Relaxed structures from a DFT study of these cases:
- an O vacancy near the interface of amorphous Al2O3 on amorphous In3GaZn2O8
- an O vacancy with added 2 H near the interface of amorphous Al2O3 on amorphous In3GaZn2O8

They can include metastable forms and reference structures, such as a clean host or a free molecule. Learned potentials proposed many of the starting structures, and made any amorphous part.

A periodic cell (Al52Ga10H2In30O157Zn20, charge +2), relaxed in r2SCAN:
271
Lattice="11 0 0 0 11 0 0 0 26.1985" pbc="T T T"
O 0.359 10.123 0.205
In 8.29 3.505 0.326
O 7.53 9.457 0.261
In 2.533 3.77 0.601
O 5.567 7.121 0.604
Zn 6.891 0.209 0.831
Zn 3.556 0.382 0.774
Ga 5.736 5.236 1.047
O 9.254 5.186 0.987
In 3.5 7.466 1.1
In 9.399 9.157 1.106
O 5.964 3.189 1.16
O 1.354 7.77 1.185
O 3.852 5.223 1.414
In 0.109 6.069 1.424
Zn 0.046 2.51 1.578
O 9.183 2.268 1.714
O 3.283 9.708 1.735
O 3.295 2.081 1.912
Zn 1.344 9.748 1.95
O 1.038 4.039 2.286
O 9.444 7.516 2.425
O 5.841 0.13 2.47
O 0.859 0.851 2.537
O 8.848 10.565 2.585
Zn 8.459 5.75 2.667
In 5.321 2.147 2.81
O 6.532 5.629 2.763
O 3.989 7.288 3.172
Ga 2.328 1.583 3.449
Zn 4.101 5.202 3.39
Ga 10.337 0.169 3.475
Zn 8.874 2.794 3.515
O 0.237 9.498 3.628
In 4.311 9.518 3.551
O 0.581 6.569 3.657
O 7.171 2.017 3.94
O 9.448 4.564 4.024
Ga 10.194 7.786 4.123
O 4.695 3.558 4.237
O 6.161 8.97 4.239
In 7.275 10.742 4.152
O 3.551 0.431 4.277
In 0.643 4.488 4.337
Zn 2.345 7.169 4.273
In 6.38 6.921 4.534
O 10.059 1.561 4.609
O 2.655 5.336 4.831
O 1.768 2.612 4.878
O 8.52 7.179 5.022
O 2.986 8.755 5.218
Zn 1.203 9.511 5.342
In 6.362 2.921 5.63
O 8.836 10.219 5.59
O 6.835 5.034 5.693
O 10.834 8.17 5.919
Zn 4.326 0.548 6.036
O 6.363 0.549 5.995
In 8.949 5.102 6.04
In 3.216 3.87 6.086
O 5.234 7.049 6.327
O 0.091 4.862 6.377
In 9.169 1.108 6.452
Zn 1.225 1.566 6.478
O 4.578 2.411 6.644
O 8.213 3.035 6.753
In 8.817 8.467 6.802
O 1.35 10.659 6.834
Zn 0.396 6.636 7.051
In 3.908 8.352 7.131
Zn 5.866 5.541 7.317
O 10.71 1.716 7.65
O 9.368 6.549 7.649
O 2.157 2.888 7.66
O 4.312 10.398 7.653
O 1.791 7.838 7.894
In 6.424 10.847 8.019
O 4.21 4.767 8.102
O 7.222 8.859 8.102
Ga 0.968 9.556 8.215
O 8.328 0.672 8.36
In 4.02 2.636 8.698
In 7.794 2.866 8.831
In 0.43 3.134 8.913
O 6.889 4.894 8.93
O 10.223 9.352 8.924
O 5.965 1.804 8.956
Zn 8.647 5.758 9.23
O 4.38 8.15 9.287
O 9.55 4.004 9.611
Zn 2.372 7.602 9.802
O 1.826 9.792 9.854
In 3.95 10.229 9.899
In 9.384 0.171 10.031
In 4.914 5.25 10.041
In 6.592 8.303 10.019
O 3.23 1.222 10.053
O 1.82 3.733 10.336
O 6.055 10.346 10.275
Ga 10.218 8.187 10.428
O 10.831 1.558 10.529
O 8.572 7.305 10.479
O 0.605 7.027 10.64
Zn 1.453 0.544 10.667
O 4.674 3.325 10.767
Zn 6.066 1.723 10.947
O 8.078 1.802 10.869
O 3.267 6.343 11.028
O 6.071 6.542 11.177
Ga 3.027 2.74 11.512
In 9.456 3.171 11.619
In 1.497 5.334 11.651
O 9.925 9.626 11.674
O 3.742 9.563 12.035
Zn 7.887 6.4 12.139
In 4.517 7.511 12.303
O 2.119 1.306 12.361
O 10.889 4.319 12.576
O 7.998 4.507 12.566
O 6.284 8.637 12.632
O 5.403 1.307 12.707
H 9.806 0.608 12.813
O 2.812 4.082 12.802
Zn 5.544 10.415 12.751
O 10.04 1.371 13.364
Ga 9.95 8.85 13.387
O 8.682 7.498 13.584
In 2.447 9.374 13.64
Ga 0.974 1.365 13.723
O 0.636 8.16 13.754
O 3.407 7.484 14.006
H 5.203 3.668 14.197
Ga 5.837 2.153 14.251
Al 0.111 4.268 14.309
Al 7.961 4.255 14.29
Zn 3.538 4.418 14.447
O 7.651 2.53 14.582
In 7.102 8.534 14.564
O 1.245 10.8 14.581
O 6.388 10.488 14.672
O 0.825 2.765 14.828
O 1.305 5.426 14.781
O 9.396 9.891 14.877
O 9.541 4.668 15.013
Al 0.83 7.077 15.148
O 7.211 5.551 15.302
In 9.047 1.046 15.361
O 3.141 9.408 15.679
O 3.998 5.73 15.847
O 5.205 1.574 15.939
O 10.258 7.239 15.944
Al 3.68 7.646 15.876
O 5.624 7.627 15.893
Al 8.866 6.113 16.038
Al 6.084 0.05 16.297
O 2.912 3.504 16.29
Al 1.844 10.447 16.303
Al 5.71 5.788 16.371
O 1.985 7.092 16.442
Al 9.763 8.919 16.38
Al 1.162 2.593 16.647
Al 2.196 5.228 16.594
O 8.09 8.211 16.595
O 10.294 2.034 16.749
O 7.771 0.321 16.86
O 2.024 1.082 16.869
Al 4.434 2.839 16.993
O 0.284 9.689 16.962
O 0.517 4.268 17.118
O 5.671 4.122 17.181
O 5.489 9.799 17.367
Al 9.723 3.57 17.494
O 8.801 5.121 17.506
Al 6.483 8.198 17.488
O 7.972 2.835 17.87
O 6.558 6.344 17.946
O 3.964 7.725 17.885
Al 7.192 4.413 18.12
O 2.586 10.193 18.203
Al 7.852 1.187 18.419
O 2.485 5.283 18.367
Al 4.107 9.382 18.381
O 4.133 1.979 18.473
Al 2.478 1.061 18.746
O 1.357 2.536 18.742
Al 0.822 9.577 18.704
Al 2.705 6.939 18.874
Al 1.087 4.365 19.086
O 6.399 0.554 19.198
O 1.312 7.96 19.182
O 6.801 8.515 19.227
O 10.112 3.455 19.27
O 10.126 9.065 19.277
O 9.29 0.835 19.392
O 0.786 0.193 19.549
O 10.989 5.711 19.496
Al 10.832 1.821 19.566
Al 7.175 6.782 19.693
O 7.45 4.724 19.873
Al 10.639 7.407 19.935
Al 5.003 1.504 19.99
Al 9.383 5.022 20.039
O 8.883 6.793 20.041
O 4.509 9.35 20.156
Al 6.344 9.949 20.332
Al 9.441 10.306 20.296
O 3.3 0.833 20.428
O 3.418 6.757 20.492
O 1.844 4.264 20.848
O 5.858 2.813 20.945
O 5.898 6.378 20.868
O 7.937 10.18 21.103
O 0.422 1.893 21.275
Al 6.068 4.627 21.315
Al 4.788 7.738 21.288
O 5.517 0.338 21.429
Al 0.931 0.181 21.491
O 2.026 9.794 21.547
Al 3.748 10.425 21.535
Al 2.921 5.48 21.588
O 9.738 4.669 21.74
O 0.097 7.418 21.651
O 10.388 10.391 21.753
O 6.145 8.753 21.957
Al 1.374 3.083 22.081
O 4.331 4.56 22.183
Al 6.413 1.673 22.28
Al 1.664 8.139 22.396
Al 0.115 5.756 22.573
O 3.608 8.285 22.567
O 8.105 2.151 22.675
Al 7.534 9.498 22.685
O 7.128 4.777 22.815
O 1.901 6.306 22.755
Al 8.686 3.877 22.917
O 2.763 2.389 22.976
O 0.674 4.062 23.303
O 3.927 10.879 23.344
O 0.986 0.413 23.441
Al 4.113 3.4 23.512
O 8.974 8.857 23.495
Al 10.441 9.977 23.457
O 7.011 0 23.632
O 5.551 2.361 23.687
Al 2.615 0.872 23.899
O 0.731 8.789 23.878
O 10.093 5.929 24.004
O 4.998 6.412 24.041
Al 8.363 1.265 24.242
Al 6.537 5.72 24.226
Al 4.116 7.87 24.2
Al 5.361 10.754 24.389
Al 9.283 7.365 24.493
O 9.788 0.287 24.577
O 9.267 3.447 24.552
O 7.564 7.061 24.837
O 5.37 9.045 24.812
Al 10.962 4.072 24.905
O 3.987 3.396 25.289
O 2.804 8.041 25.349
Al 0.466 0.7 25.369
O 2.289 0.748 25.582
Al 5.655 2.585 25.604
O 6.56 4.561 25.564
Al 1.01 8.438 25.649
O 7.42 1.751 25.664
O 5.147 0.745 25.848
O 0.354 2.45 25.813
Al 6.546 8.168 25.82
O 10.244 7.834 25.884
O 1.03 5.029 25.972

A periodic cell (Al52Ga10H2In30O157Zn20, charge +4), relaxed in r2SCAN:
271
Lattice="11 0 0 0 11 0 0 0 26.1985" pbc="T T T"
O 0.335 10.05 0.249
O 7.554 9.464 0.286
In 8.212 3.51 0.449
O 5.435 7.104 0.399
In 2.553 3.699 0.654
Zn 6.96 0.236 0.826
Zn 3.629 0.291 0.76
O 9.193 5.18 1.012
Ga 5.699 5.26 1.015
O 6.019 3.206 1.146
In 3.432 7.416 1.146
In 9.409 9.101 1.123
O 1.303 7.713 1.198
O 3.839 5.181 1.425
In 0.071 6.007 1.461
O 9.184 2.211 1.719
Zn 0.048 2.398 1.666
O 3.274 9.643 1.749
O 3.301 1.998 1.896
Zn 1.34 9.704 1.987
O 1.034 3.946 2.313
O 5.846 0.099 2.429
O 9.427 7.466 2.426
O 0.858 0.761 2.587
O 8.836 10.521 2.597
O 6.483 5.676 2.717
Zn 8.418 5.728 2.719
In 5.336 2.109 2.778
O 3.97 7.217 3.183
Zn 4.107 5.146 3.419
Ga 10.31 0.09 3.532
Ga 2.343 1.518 3.458
Zn 8.873 2.713 3.539
O 0.196 9.413 3.623
In 4.284 9.454 3.572
O 0.542 6.479 3.654
O 7.158 1.96 3.939
O 9.402 4.501 4.027
Ga 10.163 7.71 4.133
In 7.249 10.688 4.148
O 4.678 3.479 4.218
O 3.555 0.368 4.283
Zn 2.305 7.079 4.264
O 6.131 8.92 4.258
In 0.608 4.403 4.35
O 10.043 1.501 4.646
In 6.351 6.871 4.582
O 2.626 5.258 4.843
O 1.755 2.534 4.886
O 8.49 7.103 5.021
O 2.935 8.681 5.179
Zn 1.166 9.446 5.313
In 6.323 2.857 5.625
O 8.808 10.162 5.596
O 6.788 4.967 5.73
O 10.812 8.081 5.915
Zn 4.29 0.52 6.048
O 6.325 0.51 5.998
In 3.145 3.793 6.113
In 8.902 5.011 6.054
O 5.126 6.901 6.307
O 0.046 4.754 6.377
In 9.113 1.04 6.488
Zn 1.172 1.487 6.473
O 4.55 2.386 6.684
O 8.138 2.952 6.805
In 8.819 8.402 6.824
O 1.332 10.576 6.804
Zn 0.351 6.523 7.051
In 3.803 8.223 7.075
Zn 5.763 5.425 7.357
O 4.266 10.289 7.618
O 10.676 1.609 7.656
O 2.104 2.797 7.683
O 9.316 6.438 7.654
O 1.734 7.724 7.862
O 7.102 8.766 7.981
In 6.366 10.773 8.002
Ga 0.852 9.426 8.12
O 4.129 4.714 8.244
O 8.257 0.587 8.409
In 3.956 2.587 8.743
O 10.101 9.168 8.747
In 7.654 2.752 8.874
In 0.346 3.027 8.947
O 6.775 4.837 9.018
O 5.845 1.648 9.056
Zn 8.618 5.578 9.219
O 4.25 7.968 9.2
O 9.431 3.825 9.633
In 3.808 10.097 9.74
Zn 2.278 7.489 9.805
In 6.44 8.035 9.79
O 1.694 9.716 9.756
In 9.226 0.068 10.122
O 3.157 1.117 10.104
In 4.837 5.214 10.182
O 1.815 3.58 10.346
Ga 10.103 8.021 10.262
O 5.947 10.054 10.268
O 8.44 7.167 10.394
O 10.712 1.458 10.52
O 0.509 6.885 10.535
Zn 1.31 0.448 10.554
O 4.641 3.245 10.849
O 7.888 1.675 10.951
Zn 5.974 1.858 11.159
O 3.188 6.308 11.209
O 5.913 6.622 11.329
Ga 2.978 2.523 11.514
O 9.787 9.503 11.454
In 9.34 2.972 11.693
In 1.449 5.209 11.651
O 3.551 9.443 11.849
Zn 7.795 6.346 12.108
Zn 5.448 10.272 12.15
O 1.955 1.021 12.409
O 10.845 4.143 12.435
In 4.272 7.534 12.543
O 7.947 4.453 12.577
O 5.105 1.034 12.845
O 2.815 3.792 12.815
O 5.914 8.693 13.079
Ga 9.882 8.918 13.216
O 9.879 1.667 13.408
O 8.624 7.569 13.435
In 2.221 9.955 13.371
O 0.649 8.53 13.534
Ga 0.709 1.591 13.618
O 1.32 5.716 13.962
Al 0.157 4.416 14.121
Al 8.076 4.324 14.295
O 3.06 7.982 14.308
Zn 3.223 4.528 14.423
H 6.992 0.266 14.53
Ga 4.715 0.685 14.59
In 7.199 8.588 14.627
O 0.842 0.129 14.744
Al 1.196 7.287 14.743
O 0.993 3.006 14.77
O 9.26 9.882 14.763
O 7.722 2.679 14.899
O 9.672 4.795 14.941
O 6.386 10.694 15.023
O 3.338 10.602 15.079
O 7.404 5.694 15.238
In 9.377 1.072 15.341
O 4.405 5.788 15.267
H 7.202 2.723 15.715
O 10.518 7.355 15.657
Al 9.094 6.262 15.946
Al 3.81 7.406 15.877
O 5.707 7.708 15.962
O 5.176 1.633 16.131
Al 5.917 5.836 16.201
Al 9.937 8.954 16.204
Al 1.87 10.802 16.221
O 2.101 6.833 16.253
O 2.981 3.809 16.357
Al 1.191 2.756 16.557
O 8.276 8.173 16.567
O 10.452 2.163 16.798
Al 6.262 0.357 16.934
O 8.067 0.44 16.879
O 2.142 1.357 16.939
O 0.393 9.766 16.877
Al 4.477 3.035 17.048
O 0.546 4.415 17.02
Al 2.071 5.26 16.961
O 5.808 4.221 17.061
O 8.96 5.314 17.449
O 5.602 9.802 17.412
Al 9.848 3.748 17.463
Al 6.64 8.205 17.504
O 8.139 3.039 17.73
O 3.921 7.713 17.827
O 6.651 6.375 17.922
O 2.673 10.228 17.922
Al 7.328 4.593 18.047
Al 4.149 9.395 18.33
Al 8.097 1.436 18.366
O 4.113 2.324 18.581
O 2.527 5.363 18.625
Al 0.942 9.644 18.621
O 6.397 1.032 18.666
Al 2.549 1.284 18.785
O 1.42 2.716 18.862
Al 2.867 7.014 19.135
O 1.457 8.048 19.209
O 6.855 8.481 19.242
O 10.254 9.134 19.244
O 10.183 3.558 19.253
Al 1.145 4.426 19.387
O 0.917 0.29 19.46
O 9.36 0.933 19.457
O 0.058 5.804 19.501
Al 10.906 1.911 19.558
Al 7.244 6.772 19.734
O 7.564 4.782 19.823
Al 5.119 1.611 19.92
Al 9.451 5.098 20.048
Al 10.717 7.494 19.957
O 8.954 6.869 20.094
O 4.515 9.415 20.066
Al 9.463 10.325 20.248
O 3.423 0.858 20.359
Al 6.301 9.709 20.453
O 3.526 6.745 20.75
O 6.004 6.33 20.928
O 5.981 2.842 20.968
O 7.962 10.073 21.014
O 1.824 4.319 21.066
O 5.773 0.373 21.15
O 0.442 1.917 21.275
Al 6.187 4.591 21.352
Al 3.736 10.386 21.421
Al 0.932 0.203 21.455
O 2.016 9.822 21.48
O 9.883 4.658 21.692
O 0.185 7.44 21.668
O 10.385 10.425 21.719
Al 2.946 5.467 21.809
Al 4.933 7.442 21.85
O 6.171 8.751 22.026
Al 1.319 3.063 22.21
Al 6.59 1.638 22.273
O 4.382 4.528 22.293
Al 1.695 8.186 22.445
Al 0.121 5.784 22.618
O 8.218 2.312 22.715
O 3.569 8.428 22.651
Al 7.601 9.57 22.679
O 7.207 4.849 22.849
O 1.894 6.332 22.922
O 2.736 2.361 23.019
Al 8.854 4.133 23.046
O 4.042 10.96 23.174
O 1.004 0.402 23.381
O 0.625 4.054 23.428
Al 10.466 10.034 23.439
O 7.035 0.079 23.5
Al 4.146 3.283 23.519
O 9.003 8.913 23.502
O 5.095 6.704 23.602
O 5.59 2.277 23.664
Al 2.648 0.776 23.836
O 9.773 5.889 23.808
O 0.742 8.835 23.9
Al 6.508 5.808 24.183
Al 8.606 1.567 24.301
Al 4.098 8.034 24.284
Al 5.426 10.884 24.315
Al 9.211 7.389 24.462
O 9.862 0.347 24.594
O 9.352 3.351 24.67
O 7.494 7.148 24.83
O 5.358 9.18 24.845
Al 0.071 3.828 25.059
O 3.997 3.348 25.29
Al 0.549 0.575 25.417
O 2.775 7.999 25.39
O 2.365 0.488 25.509
O 6.453 4.631 25.502
O 7.454 1.786 25.649
Al 5.681 2.578 25.587
Al 0.978 8.393 25.664
O 5.185 0.771 25.839
O 10.231 7.758 25.836
Al 6.513 8.252 25.836
O 0.536 2.305 25.911
O 1.004 4.954 26.029

A periodic cell (Al52Ga10H2In30O157Zn20, charge +3, net moment 1 μB), relaxed in r2SCAN:
271
Lattice="11 0 0 0 11 0 0 0 26.1985" pbc="T T T"
O 0.327 10.046 0.216
O 7.539 9.471 0.267
In 8.219 3.531 0.406
O 5.443 7.116 0.395
In 2.543 3.742 0.611
Zn 3.615 0.327 0.749
Zn 6.933 0.246 0.799
O 9.15 5.225 0.988
Ga 5.701 5.274 0.991
O 6.013 3.234 1.123
In 3.435 7.44 1.111
In 9.397 9.108 1.096
O 1.302 7.72 1.173
O 3.835 5.211 1.388
In 0.048 6.026 1.417
Zn 0.048 2.45 1.605
O 9.191 2.252 1.697
O 3.271 9.668 1.718
O 3.301 2.046 1.868
Zn 1.339 9.701 1.958
O 1.011 4.011 2.262
O 5.844 0.127 2.421
O 9.41 7.503 2.433
O 0.855 0.8 2.51
O 8.844 10.541 2.57
O 6.459 5.7 2.719
Zn 8.399 5.761 2.706
In 5.34 2.145 2.763
O 3.958 7.269 3.148
Ga 2.329 1.541 3.408
Zn 4.155 5.217 3.38
Ga 10.332 0.132 3.466
Zn 8.885 2.757 3.521
In 4.299 9.48 3.539
O 0.544 6.539 3.631
O 0.218 9.461 3.618
O 7.167 2.013 3.901
O 9.403 4.549 4.005
Ga 10.169 7.756 4.135
In 7.269 10.717 4.119
O 3.522 0.384 4.238
O 4.693 3.536 4.187
Zn 2.307 7.138 4.247
O 6.146 8.942 4.235
In 0.608 4.468 4.308
O 10.052 1.514 4.606
In 6.384 6.904 4.611
O 1.738 2.566 4.829
O 2.64 5.309 4.779
O 8.513 7.146 5.05
O 2.969 8.718 5.181
Zn 1.198 9.49 5.319
In 6.355 2.883 5.619
O 8.777 10.186 5.633
O 6.806 4.997 5.749
O 6.302 0.549 5.9
O 10.837 8.137 5.917
Zn 4.271 0.544 5.994
In 3.165 3.801 5.98
In 8.931 5.06 6.051
O 0.071 4.833 6.33
O 5.192 6.954 6.361
In 9.192 1.061 6.475
Zn 1.211 1.546 6.471
O 4.532 2.412 6.601
O 8.215 2.982 6.742
O 1.341 10.63 6.812
In 8.856 8.441 6.872
Zn 0.392 6.583 7.047
In 3.87 8.296 7.086
Zn 5.819 5.458 7.408
O 2.125 2.913 7.628
O 4.314 10.359 7.583
O 10.719 1.693 7.655
O 9.361 6.486 7.671
O 1.8 7.788 7.867
In 6.436 10.842 7.879
O 7.17 8.865 8.092
Ga 0.901 9.49 8.159
O 4.244 4.73 8.342
O 8.328 0.63 8.404
In 3.974 2.631 8.668
O 5.949 1.787 8.766
In 7.834 2.831 8.835
O 10.159 9.222 8.819
In 0.418 3.073 8.967
O 6.909 4.837 9.03
Zn 8.691 5.679 9.279
O 4.365 8.149 9.258
O 9.558 3.928 9.699
In 3.822 10.196 9.723
Zn 2.402 7.48 9.759
O 1.724 9.784 9.793
In 6.524 8.221 9.945
O 3.178 1.193 10.027
In 9.298 0.105 10.151
In 5.022 5.071 10.272
O 1.877 3.642 10.355
Ga 10.212 8.093 10.357
O 5.928 10.418 10.367
O 8.542 7.244 10.488
O 10.765 1.53 10.55
O 0.621 6.944 10.565
Zn 1.367 0.493 10.656
Zn 6.07 1.562 10.711
O 7.988 1.741 10.919
O 4.8 3.064 10.926
O 3.298 6.293 11.076
O 6.051 6.577 11.318
Ga 3.029 2.608 11.523
In 1.518 5.269 11.629
O 9.913 9.538 11.588
In 9.448 3.052 11.752
O 3.582 9.507 11.887
Zn 7.897 6.368 12.185
Zn 5.376 10.401 12.261
O 2.026 1.222 12.387
In 4.44 7.512 12.39
O 10.911 4.358 12.609
O 3.012 4.053 12.727
O 8.044 4.483 12.685
O 6.097 8.772 12.859
O 4.818 0.976 13.337
Ga 9.861 8.88 13.335
H 5.564 1.582 13.491
O 9.95 1.703 13.482
In 2.264 9.515 13.471
O 8.582 7.551 13.608
Ga 0.773 1.432 13.683
O 0.576 8.22 13.67
O 3.317 7.737 14.089
Al 0.095 4.288 14.345
Al 7.976 4.285 14.404
Zn 2.998 4 14.517
In 7.097 8.692 14.65
O 1.111 10.869 14.604
O 7.499 2.595 14.778
O 1.093 2.881 14.792
O 1.317 5.484 14.761
O 9.309 9.896 14.854
Ga 4.658 0.153 15.05
Al 0.85 7.156 15.066
O 9.564 4.6 15.191
O 6.386 10.558 15.242
In 9.135 1.099 15.319
O 7.225 5.597 15.37
H 6.819 2.51 15.467
O 3.351 9.931 15.485
O 3.975 5.804 15.876
O 10.287 7.325 15.889
Al 3.729 7.639 15.876
O 5.617 7.689 15.941
Al 8.818 6.323 16.125
O 5.157 1.491 16.247
Al 1.808 10.586 16.292
O 2.971 3.584 16.38
Al 5.678 5.806 16.374
O 2 7.299 16.363
Al 9.771 8.995 16.377
Al 2.266 5.398 16.64
O 10.428 2.157 16.688
Al 1.229 2.676 16.683
O 8.116 8.164 16.652
O 2.114 1.179 16.883
Al 6.35 0.258 17.006
O 8.153 0.338 17.006
O 0.307 9.754 16.955
Al 4.452 2.892 17.128
O 5.721 4.126 17.142
O 0.631 4.399 17.102
Al 9.83 3.775 17.312
O 8.124 3.014 17.604
O 8.888 5.325 17.581
Al 6.46 8.176 17.559
O 5.55 9.81 17.597
O 3.96 7.767 17.919
O 6.534 6.329 17.959
Al 7.264 4.51 18.052
O 2.605 10.215 18.132
Al 8.11 1.473 18.394
O 2.547 5.395 18.413
Al 4.1 9.401 18.487
O 4.035 2.183 18.642
O 6.42 1.074 18.693
O 1.389 2.614 18.744
Al 0.876 9.605 18.703
Al 2.502 1.12 18.808
O 10.14 3.52 19.147
Al 1.144 4.437 19.085
Al 2.819 6.99 19.065
O 1.393 8.007 19.252
O 6.806 8.427 19.291
O 10.178 9.107 19.262
O 0.825 0.26 19.51
O 9.322 0.953 19.522
O 0.049 5.771 19.482
Al 10.872 1.918 19.551
Al 7.205 6.725 19.731
O 7.497 4.703 19.825
Al 10.658 7.444 19.942
Al 5.087 1.538 19.96
Al 9.435 5.04 19.955
O 8.915 6.801 20.054
O 4.501 9.337 20.206
Al 9.433 10.33 20.272
O 3.375 0.743 20.439
Al 6.292 9.665 20.508
O 3.505 6.731 20.683
O 1.842 4.282 20.88
O 5.981 6.307 20.936
O 5.912 2.816 20.983
O 7.956 10.003 21.045
O 5.824 0.353 21.154
O 0.424 1.925 21.26
Al 6.156 4.564 21.323
Al 0.889 0.208 21.465
O 1.897 9.76 21.478
Al 3.626 10.247 21.512
O 9.829 4.631 21.635
Al 2.909 5.436 21.689
O 0.069 7.432 21.669
Al 4.894 7.44 21.794
O 10.335 10.453 21.752
Al 1.343 3.1 22.096
O 6.16 8.719 22.09
Al 6.572 1.628 22.256
O 4.343 4.533 22.257
Al 1.611 8.144 22.406
Al 0.061 5.761 22.542
O 3.531 8.45 22.609
O 8.194 2.297 22.691
Al 7.589 9.547 22.713
O 7.169 4.825 22.83
O 1.853 6.31 22.803
O 2.717 2.377 22.981
Al 8.816 4.108 22.997
O 4.008 10.948 23.194
O 0.628 4.063 23.335
O 0.999 0.389 23.389
O 7.037 0.074 23.525
Al 4.131 3.292 23.482
O 8.993 8.901 23.538
Al 10.444 10.02 23.45
O 5.05 6.707 23.581
O 5.565 2.263 23.654
Al 2.633 0.816 23.83
O 9.754 5.859 23.783
O 0.711 8.803 23.887
Al 6.473 5.813 24.141
Al 4.08 8.054 24.241
Al 8.58 1.55 24.276
Al 5.41 10.898 24.311
Al 9.203 7.357 24.453
O 9.845 0.346 24.593
O 9.346 3.346 24.623
O 7.474 7.14 24.801
O 5.335 9.189 24.84
Al 0.07 3.842 24.97
O 3.981 3.36 25.257
Al 0.537 0.589 25.39
O 2.762 7.997 25.354
O 2.354 0.526 25.505
O 6.431 4.637 25.467
O 7.444 1.805 25.634
Al 5.671 2.603 25.565
Al 0.966 8.385 25.642
O 5.179 0.789 25.836
O 10.221 7.728 25.836
Al 6.504 8.255 25.808
O 0.525 2.33 25.855
O 0.979 4.971 25.966
